Relaxed structures: Zn0.5Cd0.5Se/Hg0.5Cd0.5S0.625Se0.375 on InP(001)

Each layer is strained to the substrate's lattice, and an alloy is one quasirandom cell.

Bulk Hg0.5Cd0.5S0.625Se0.375, strained in its (001) plane (8 Cd, 8 Hg, 10 S and 6 Se atoms), relaxed in r2SCAN+rVV10:
32
Lattice="8.3226 0 0 0 8.3226 0 0 0 12.2382" pbc="T T T"
Cd 4.106 4.157 0.663
Hg 4.161 8.319 0.725
Hg 0.053 4.17 0.819
Hg 8.321 8.32 0.907
S 2.143 4.161 2.281
Se 6.182 4.179 2.291
S 2.133 8.319 2.294
S 6.191 8.319 2.306
Hg 2.142 2.079 3.769
Hg 2.145 6.239 3.781
Cd 6.173 6.304 3.845
Hg 6.179 2.039 3.854
Se 0.025 2.064 5.372
S 4.133 2.063 5.388
Se 0.007 6.244 5.351
S 4.157 6.264 5.374
Cd 4.116 4.166 6.795
Cd 4.154 -0.001 6.858
Cd 0.063 4.161 6.96
Hg 8.316 8.306 7.031
S 2.138 4.184 8.403
Se 6.201 4.16 8.413
S 2.141 8.308 8.411
S 6.171 8.317 8.422
Cd 6.177 2.022 9.946
Hg 2.139 2.082 9.877
Cd 2.149 6.249 9.891
Cd 6.176 6.293 9.957
Se 0.021 6.274 11.442
Se 0.01 2.055 11.457
S 4.154 2.071 11.469
S 4.14 6.244 11.461

A superlattice of the two layers (22 Cd, 14 Hg, 15 S, 33 Se and 12 Zn atoms), relaxed in r2SCAN:
96
Lattice="8.3226 0 0 0 8.3226 0 0 0 35.9412" pbc="T T T"
Zn 0.032 0.024 0.836
Cd 4.113 0.015 0.797
Cd 0.028 4.148 0.838
Cd 4.127 4.144 0.78
Se 6.343 0.107 2.226
Se 1.966 8.319 2.341
Se 6.223 4.064 2.369
Se 2.095 4.169 2.463
Zn 2.049 2.048 3.729
Zn 6.276 2.044 3.728
Zn 2.048 6.277 3.744
Cd 6.282 6.292 3.764
Se 4.16 1.957 5.013
Se 0.003 2.079 5.124
Se 4.041 6.352 5.151
Se 0.128 6.241 5.262
Zn 0.036 0.04 6.525
Zn 4.123 0.037 6.529
Zn 0.034 4.12 6.533
Cd 4.115 4.11 6.541
Se 6.244 0.005 7.794
Se 2.077 0.124 7.92
Se 6.358 4.162 7.927
Se 1.951 4.05 8.055
Zn 2.045 2.042 9.447
Cd 2.038 6.294 9.449
Cd 6.297 2.035 9.472
Cd 6.297 6.294 9.463
Se 4.047 2.074 10.845
Se 0.134 1.941 10.989
Se 4.164 6.239 10.989
Se 0.009 6.361 11.133
Zn 0.044 0.036 12.542
Cd 4.115 0.045 12.524
Cd 0.049 4.104 12.496
Cd 4.102 4.105 12.515
Se 6.347 0.134 13.934
Se 6.243 4.032 14.031
Se 1.976 0.007 14.071
Se 2.069 4.154 14.184
Zn 2.054 6.276 15.449
Cd 6.283 6.272 15.412
Zn 2.049 2.047 15.475
Zn 6.276 2.056 15.456
Se 8.319 2.049 16.833
Se 4.166 2.056 16.752
Se 4.063 6.252 16.835
Se 0.111 6.272 16.918
Cd 4.091 4.126 18.379
Hg 4.163 0.023 18.451
Hg 0.06 4.133 18.481
Hg 8.318 0.027 18.578
S 2.118 0.013 19.999
S 6.205 0.006 20.005
S 2.128 4.141 19.988
Se 6.193 4.173 19.968
Hg 2.133 2.077 21.491
Hg 2.135 6.24 21.465
Cd 6.179 6.299 21.526
Hg 6.188 2.049 21.559
Se 0.004 6.245 23.045
Se 0.02 2.063 23.088
S 4.14 2.064 23.086
S 4.157 6.263 23.052
Cd 4.118 4.172 24.489
Cd 4.156 8.316 24.548
Cd 0.06 4.168 24.656
Hg 8.313 8.299 24.735
S 2.14 4.186 26.093
Se 6.198 4.159 26.108
S 2.146 8.309 26.106
S 6.166 8.317 26.122
Cd 6.174 2.025 27.643
Hg 2.138 2.087 27.57
Cd 2.153 6.248 27.583
Cd 6.173 6.29 27.648
Se 0.01 2.056 29.149
Se 0.021 6.273 29.124
S 4.152 2.082 29.17
S 4.142 6.232 29.155
Cd 4.114 4.161 30.622
Hg 4.158 8.315 30.64
Hg 0.047 4.175 30.738
Hg 8.319 8.315 30.827
S 2.127 4.182 32.216
Se 6.198 4.187 32.247
S 2.131 8.302 32.208
S 6.189 8.309 32.221
Hg 2.132 2.077 33.656
Hg 2.127 6.247 33.74
Hg 6.196 2.023 33.773
Cd 6.189 6.32 33.792
Se 0.045 1.968 35.302
S 4.123 2.077 35.261
S 4.159 6.245 35.3
Se 0.002 6.362 35.344
